Relaxed structures from a DFT study of S substituting for Ti at the metastable form of the coincidence interface of C54 TiSi2(001) with N-terminated wurtzite AlN(000-1)

They can include metastable forms and reference structures, such as a clean host or a free molecule. Learned potentials proposed many of the starting structures, and made any amorphous part.

A slab (Al36N36SSi54Ti26, net moment 5 μB), relaxed in r2SCAN with the first 30 atoms held:
153
Lattice="9.5153 0 0 4.7153 8.2648 0 0 0 36.88" pbc="T T F"
N 11.171 5.067 13.536
N 3.264 2.288 13.556
N 4.846 5.055 13.551
N 8.016 5.071 13.63
N 9.573 7.799 13.648
N 6.41 7.801 13.685
N 6.425 2.31 13.767
N 9.617 2.317 13.761
N 12.746 7.788 13.779
Al 3.284 0.491 14.213
Al 4.761 3.267 14.203
Al 11.278 3.281 14.186
Al 6.401 5.943 14.205
Al 12.765 5.861 14.19
Al 9.617 5.959 14.163
Al 6.406 0.45 14.312
Al 9.639 0.461 14.348
Al 8.016 3.275 14.295
Si 3.304 4.128 16.388
Si 3.281 1.24 16.669
Si 5.774 5.519 16.674
Si 10.285 5.495 16.679
Si 0.882 0.023 16.814
Si 5.889 0.046 16.786
Ti 5.778 2.685 16.751
Ti 10.445 2.698 16.806
Si 8.1 3.957 16.783
Ti 8.064 6.863 16.813
Ti 12.829 6.898 16.798
Si 8.169 1.311 16.921
N 3.279 0.467 6.529
N 8.025 3.222 6.5
N 12.767 5.977 6.546
N 6.453 0.467 6.555
N 9.625 0.472 6.556
N 4.849 3.221 6.576
N 11.195 3.221 6.564
N 6.425 5.976 6.56
N 9.597 5.973 6.577
Al 3.225 2.26 6.865
Al 6.496 2.332 6.88
Al 9.592 2.357 6.859
Al 7.98 5.006 6.864
Al 11.238 5.039 6.868
Al 4.816 5.105 6.871
Al 6.461 7.809 6.862
Al 9.531 7.844 6.882
Al 12.756 7.755 6.882
N 3.282 2.315 8.842
N 6.425 2.283 8.828
N 9.604 2.273 8.834
N 4.851 5.032 8.841
N 8.019 5.063 8.835
N 11.156 5.06 8.845
N 6.374 7.817 8.83
N 9.612 7.805 8.83
N 12.752 7.849 8.829
Al 3.274 0.463 9.231
Al 12.764 5.986 9.218
Al 6.458 0.47 9.345
Al 9.615 0.472 9.348
Al 4.858 3.211 9.316
Al 8.025 3.212 9.264
Al 11.183 3.213 9.25
Al 6.425 5.982 9.273
Al 9.59 5.978 9.311
N 3.276 0.451 11.196
N 4.869 3.21 11.234
N 11.181 3.212 11.205
N 6.431 5.987 11.212
N 9.585 5.987 11.224
N 12.771 5.998 11.188
N 6.461 0.472 11.289
N 9.614 0.469 11.295
N 8.021 3.211 11.253
Al 11.184 5.06 11.629
Al 3.262 2.289 11.652
Al 4.843 5.064 11.65
Al 8.007 5.061 11.694
Al 6.417 7.807 11.734
Al 9.57 7.811 11.715
Al 6.439 2.308 11.765
Al 9.615 2.31 11.755
Al 12.756 7.797 11.775
Si 4.471 3.39 18.814
Ti 11.666 4.774 18.78
Ti 4.539 0.64 18.868
Si 2.229 2.04 18.873
Si 6.929 2.029 18.921
Si 9.269 3.377 18.927
Ti 6.906 4.78 18.887
Si 4.564 6.166 18.873
Si 9.326 6.169 18.887
Si 6.84 7.518 18.908
Si 11.614 7.514 18.918
Ti 9.31 0.636 19.023
Ti 6.938 0.633 21.049
Ti 2.162 0.654 21.033
Si 4.575 2.057 21
Si 2.11 3.395 20.997
Si 6.88 3.386 21.038
Ti 4.534 4.761 21.014
Ti 9.278 4.788 21.042
Si 11.705 6.133 21.001
Si 6.938 6.17 21.048
Si 9.233 7.527 21.022
Si 9.328 2.054 21.079
Si 4.488 7.474 21.083
Si 5.693 1.333 23.134
Ti 3.347 2.721 23.15
Ti 10.466 6.829 23.126
Si 0.95 1.318 23.17
Ti 8.105 2.725 23.176
Si 5.761 4.106 23.162
Si 10.526 4.105 23.156
Si 3.308 5.442 23.162
Si 8.054 5.44 23.192
Ti 5.712 6.825 23.2
Si 8.1 8.229 23.151
Si 12.867 8.233 23.181
Si 10.456 8.224 25.22
Si 3.323 1.322 25.258
Si 8.081 1.348 25.309
Ti 5.718 2.7 25.295
Ti 10.469 2.714 25.296
Si 3.363 4.108 25.321
Si 5.737 5.401 25.34
Si 10.428 5.464 25.29
Ti 12.864 6.833 25.307
Ti 8.08 6.86 25.321
Si 5.699 8.245 25.3
Si 8.141 4.092 25.375
Si 11.567 7.61 27.309
Ti 4.516 0.592 27.366
Si 2.138 1.859 27.394
Si 6.843 1.91 27.431
Ti 9.26 0.669 27.457
Si 4.509 3.317 27.462
Si 9.396 3.521 27.471
Ti 11.722 4.893 27.496
Si 9.343 6.081 27.508
Si 4.671 6.18 27.458
Si 6.795 7.582 27.499
Ti 6.921 4.723 27.637
Si 8.197 2.5 29.195
Si 2.663 3.054 29.339
Si 12.866 6.913 29.35
Si 7.963 6.699 29.374
Si 4.989 2.052 29.531
Ti 10.348 7.428 29.479
Ti 4.599 4.678 29.604
S 6.829 5.035 30.217
Si 11.498 5.222 30.234
